Relaxed structures from a DFT study of H2 adsorbed on Si-terminated C54-TiSi2(111) precovered with 8.8 Si per nm²

They can include metastable forms and reference structures, such as a clean host or a free molecule. Learned potentials proposed many of the starting structures, and made any amorphous part.

A slab (H2Si60Ti24), relaxed in rev-vdW-DF2 with the first 30 atoms held:
86
Lattice="11.8869 0 0 -3.2621 11.4608 0 0 0 25" pbc="T T F"
Si 0.07 2.651 6
Si 6.014 2.651 6
Si 2.945 6.471 6
Si 8.889 6.471 6
Si -0.123 10.292 6
Si 5.82 10.292 6
Si 3.042 1.896 6.934
Si 8.986 1.896 6.934
Si -0.026 5.716 6.934
Si 5.917 5.716 6.934
Si 2.849 9.536 6.934
Si 8.792 9.536 6.934
Ti 5.072 0.384 7.256
Ti 11.016 0.384 7.256
Ti 2.004 4.204 7.256
Ti 7.947 4.204 7.256
Ti -1.065 8.024 7.256
Ti 4.879 8.024 7.256
Ti -0.968 3.448 8.19
Ti 4.975 3.448 8.19
Ti 1.907 7.269 8.19
Ti 7.85 7.269 8.19
Ti -1.162 11.089 8.19
Ti 4.782 11.089 8.19
Si 1.062 1.936 8.512
Si 7.005 1.936 8.512
Si 3.937 5.757 8.512
Si 9.88 5.757 8.512
Si 0.868 9.577 8.512
Si 6.812 9.577 8.512
Si 4.016 1.184 9.428
Si 9.96 1.183 9.427
Si 0.947 5.004 9.428
Si 6.891 5.004 9.428
Si -2.121 8.824 9.428
Si 3.822 8.824 9.428
Si 2.914 3.442 9.702
Si 8.858 3.442 9.702
Si -0.154 7.262 9.702
Si 5.789 7.262 9.702
Si 2.721 11.082 9.702
Si 8.664 11.082 9.701
Si -0.041 2.655 10.684
Si 5.903 2.655 10.684
Si 2.835 6.475 10.684
Si 8.779 6.475 10.683
Si -0.234 10.295 10.684
Si 5.71 10.295 10.683
Ti 2.023 1.159 10.99
Ti 7.967 1.159 10.989
Ti -1.045 4.98 10.991
Ti 4.899 4.98 10.991
Ti 1.83 8.8 10.99
Ti 7.773 8.8 10.99
Ti 4.932 0.385 11.931
Ti 10.876 0.385 11.93
Ti 1.863 4.205 11.932
Ti 7.807 4.206 11.933
Ti -1.205 8.026 11.932
Ti 4.738 8.026 11.932
Si 3.923 2.742 12.173
Si 9.866 2.741 12.173
Si 0.855 6.562 12.173
Si 6.799 6.563 12.171
Si -2.214 10.383 12.172
Si 3.73 10.383 12.172
Si 0.956 1.894 13.2
Si 6.899 1.893 13.198
Si 3.831 5.714 13.201
Si 9.774 5.715 13.201
Si 0.762 9.535 13.2
Si 6.706 9.536 13.2
Si 2.865 0.422 13.567
Si 8.81 0.424 13.567
Si -0.204 4.243 13.568
Si 5.741 4.243 13.569
Si 2.672 8.064 13.568
Si 8.615 8.065 13.566
Si 4.802 1.962 14.342
Si 10.746 1.962 14.343
Si 1.733 5.784 14.344
Si 7.675 5.787 14.341
Si -1.335 9.604 14.343
Si 4.608 9.605 14.343
H 7.466 2.655 16.749
H 8.103 3.045 16.84

A slab (H2Si60Ti24), relaxed in rev-vdW-DF2 with the first 30 atoms held:
86
Lattice="11.8869 0 0 -3.2621 11.4608 0 0 0 25" pbc="T T F"
Si 0.07 2.651 6
Si 6.014 2.651 6
Si 2.945 6.471 6
Si 8.889 6.471 6
Si -0.123 10.292 6
Si 5.82 10.292 6
Si 3.042 1.896 6.934
Si 8.986 1.896 6.934
Si -0.026 5.716 6.934
Si 5.917 5.716 6.934
Si 2.849 9.536 6.934
Si 8.792 9.536 6.934
Ti 5.072 0.384 7.256
Ti 11.016 0.384 7.256
Ti 2.004 4.204 7.256
Ti 7.947 4.204 7.256
Ti -1.065 8.024 7.256
Ti 4.879 8.024 7.256
Ti -0.968 3.448 8.19
Ti 4.975 3.448 8.19
Ti 1.907 7.269 8.19
Ti 7.85 7.269 8.19
Ti -1.162 11.089 8.19
Ti 4.782 11.089 8.19
Si 1.062 1.936 8.512
Si 7.005 1.936 8.512
Si 3.937 5.757 8.512
Si 9.88 5.757 8.512
Si 0.868 9.577 8.512
Si 6.812 9.577 8.512
Si 4.016 1.184 9.428
Si 9.96 1.183 9.427
Si 0.947 5.004 9.428
Si 6.891 5.004 9.428
Si -2.121 8.824 9.428
Si 3.822 8.824 9.428
Si 2.914 3.442 9.702
Si 8.858 3.442 9.702
Si -0.154 7.262 9.702
Si 5.789 7.262 9.702
Si 2.721 11.082 9.702
Si 8.664 11.082 9.701
Si -0.04 2.655 10.684
Si 5.903 2.655 10.684
Si 2.835 6.475 10.684
Si 8.779 6.475 10.683
Si -0.234 10.295 10.684
Si 5.71 10.295 10.683
Ti 2.023 1.16 10.99
Ti 7.967 1.159 10.989
Ti -1.045 4.98 10.991
Ti 4.899 4.98 10.991
Ti 1.83 8.8 10.99
Ti 7.773 8.801 10.99
Ti 4.931 0.385 11.931
Ti 10.876 0.385 11.931
Ti 1.863 4.206 11.932
Ti 7.807 4.206 11.932
Ti -1.205 8.026 11.932
Ti 4.738 8.026 11.932
Si 3.923 2.742 12.173
Si 9.866 2.742 12.173
Si 0.855 6.563 12.173
Si 6.799 6.563 12.171
Si -2.214 10.383 12.172
Si 3.73 10.383 12.172
Si 0.956 1.895 13.201
Si 6.9 1.893 13.199
Si 3.831 5.714 13.201
Si 9.774 5.715 13.201
Si 0.763 9.535 13.2
Si 6.705 9.536 13.2
Si 2.865 0.423 13.567
Si 8.81 0.424 13.566
Si -0.203 4.244 13.568
Si 5.741 4.244 13.57
Si 2.672 8.064 13.568
Si 8.615 8.065 13.567
Si 4.802 1.962 14.343
Si 10.746 1.962 14.342
Si 1.733 5.784 14.344
Si 7.674 5.787 14.341
Si -1.335 9.604 14.343
Si 4.608 9.605 14.343
H 8.185 2.841 16.711
H 7.454 2.782 16.879

A slab (H2Si60Ti24), relaxed in rev-vdW-DF2 with the first 30 atoms held:
86
Lattice="11.8869 0 0 -3.2621 11.4608 0 0 0 25" pbc="T T F"
Si 0.07 2.651 6
Si 6.014 2.651 6
Si 2.945 6.471 6
Si 8.889 6.471 6
Si -0.123 10.292 6
Si 5.82 10.292 6
Si 3.042 1.896 6.934
Si 8.986 1.896 6.934
Si -0.026 5.716 6.934
Si 5.917 5.716 6.934
Si 2.849 9.536 6.934
Si 8.792 9.536 6.934
Ti 5.072 0.384 7.256
Ti 11.016 0.384 7.256
Ti 2.004 4.204 7.256
Ti 7.947 4.204 7.256
Ti -1.065 8.024 7.256
Ti 4.879 8.024 7.256
Ti -0.968 3.448 8.19
Ti 4.975 3.448 8.19
Ti 1.907 7.269 8.19
Ti 7.85 7.269 8.19
Ti -1.162 11.089 8.19
Ti 4.782 11.089 8.19
Si 1.062 1.936 8.512
Si 7.005 1.936 8.512
Si 3.937 5.757 8.512
Si 9.88 5.757 8.512
Si 0.868 9.577 8.512
Si 6.812 9.577 8.512
Si 4.016 1.183 9.427
Si 9.96 1.184 9.428
Si 0.947 5.004 9.428
Si 6.891 5.004 9.428
Si -2.121 8.824 9.428
Si 3.823 8.824 9.428
Si 2.914 3.442 9.702
Si 8.858 3.442 9.702
Si -0.154 7.262 9.702
Si 5.789 7.262 9.702
Si 2.721 11.082 9.701
Si 8.664 11.082 9.702
Si -0.04 2.655 10.684
Si 5.903 2.655 10.684
Si 2.835 6.475 10.683
Si 8.778 6.475 10.684
Si -0.234 10.295 10.683
Si 5.71 10.295 10.684
Ti 2.023 1.159 10.989
Ti 7.967 1.16 10.99
Ti -1.045 4.98 10.991
Ti 4.898 4.98 10.991
Ti 1.83 8.801 10.99
Ti 7.773 8.8 10.991
Ti 4.932 0.385 11.931
Ti 10.875 0.385 11.931
Ti 1.864 4.206 11.932
Ti 7.807 4.205 11.932
Ti -1.205 8.026 11.932
Ti 4.739 8.026 11.932
Si 3.923 2.742 12.173
Si 9.867 2.742 12.173
Si 0.856 6.563 12.171
Si 6.798 6.562 12.173
Si -2.214 10.383 12.172
Si 3.73 10.383 12.172
Si 0.956 1.894 13.199
Si 6.901 1.894 13.2
Si 3.831 5.715 13.201
Si 9.774 5.714 13.201
Si 0.762 9.535 13.2
Si 6.706 9.535 13.2
Si 2.866 0.424 13.566
Si 8.809 0.423 13.567
Si -0.202 4.243 13.57
Si 5.74 4.244 13.568
Si 2.672 8.065 13.567
Si 8.616 8.064 13.568
Si 4.803 1.961 14.342
Si 10.745 1.962 14.343
Si 1.731 5.787 14.341
Si 7.677 5.784 14.344
Si -1.335 9.605 14.343
Si 4.609 9.604 14.343
H 2.276 2.728 16.64
H 1.618 2.912 16.955

A slab (H2Si60Ti24), relaxed in rev-vdW-DF2 with the first 30 atoms held:
86
Lattice="11.8869 0 0 -3.2621 11.4608 0 0 0 25" pbc="T T F"
Si 0.07 2.651 6
Si 6.014 2.651 6
Si 2.945 6.471 6
Si 8.889 6.471 6
Si -0.123 10.292 6
Si 5.82 10.292 6
Si 3.042 1.896 6.934
Si 8.986 1.896 6.934
Si -0.026 5.716 6.934
Si 5.917 5.716 6.934
Si 2.849 9.536 6.934
Si 8.792 9.536 6.934
Ti 5.072 0.384 7.256
Ti 11.016 0.384 7.256
Ti 2.004 4.204 7.256
Ti 7.947 4.204 7.256
Ti -1.065 8.024 7.256
Ti 4.879 8.024 7.256
Ti -0.968 3.448 8.19
Ti 4.975 3.448 8.19
Ti 1.907 7.269 8.19
Ti 7.85 7.269 8.19
Ti -1.162 11.089 8.19
Ti 4.782 11.089 8.19
Si 1.062 1.936 8.512
Si 7.005 1.936 8.512
Si 3.937 5.757 8.512
Si 9.88 5.757 8.512
Si 0.868 9.577 8.512
Si 6.812 9.577 8.512
Si 4.016 1.183 9.428
Si 9.96 1.184 9.428
Si 0.947 5.004 9.428
Si 6.891 5.004 9.428
Si -2.121 8.824 9.428
Si 3.823 8.824 9.428
Si 2.914 3.442 9.702
Si 8.858 3.442 9.702
Si -0.154 7.262 9.702
Si 5.79 7.262 9.702
Si 2.721 11.082 9.702
Si 8.664 11.082 9.702
Si -0.04 2.655 10.684
Si 5.903 2.655 10.684
Si 2.835 6.475 10.683
Si 8.778 6.475 10.684
Si -0.234 10.295 10.683
Si 5.71 10.295 10.684
Ti 2.023 1.159 10.989
Ti 7.967 1.16 10.99
Ti -1.045 4.98 10.992
Ti 4.898 4.98 10.991
Ti 1.83 8.801 10.99
Ti 7.773 8.8 10.991
Ti 4.932 0.385 11.931
Ti 10.875 0.385 11.931
Ti 1.864 4.206 11.932
Ti 7.807 4.205 11.932
Ti -1.205 8.026 11.932
Ti 4.739 8.026 11.932
Si 3.923 2.742 12.173
Si 9.867 2.742 12.173
Si 0.856 6.563 12.171
Si 6.799 6.562 12.173
Si -2.214 10.383 12.172
Si 3.73 10.383 12.172
Si 0.956 1.893 13.199
Si 6.9 1.895 13.201
Si 3.83 5.715 13.201
Si 9.774 5.714 13.201
Si 0.762 9.536 13.2
Si 6.706 9.535 13.2
Si 2.866 0.424 13.566
Si 8.809 0.423 13.567
Si -0.202 4.243 13.57
Si 5.74 4.244 13.568
Si 2.672 8.065 13.567
Si 8.616 8.064 13.568
Si 4.803 1.962 14.342
Si 10.745 1.962 14.343
Si 1.731 5.787 14.341
Si 7.677 5.784 14.344
Si -1.335 9.605 14.343
Si 4.609 9.604 14.343
H 2.261 2.753 16.658
H 1.589 2.918 16.951
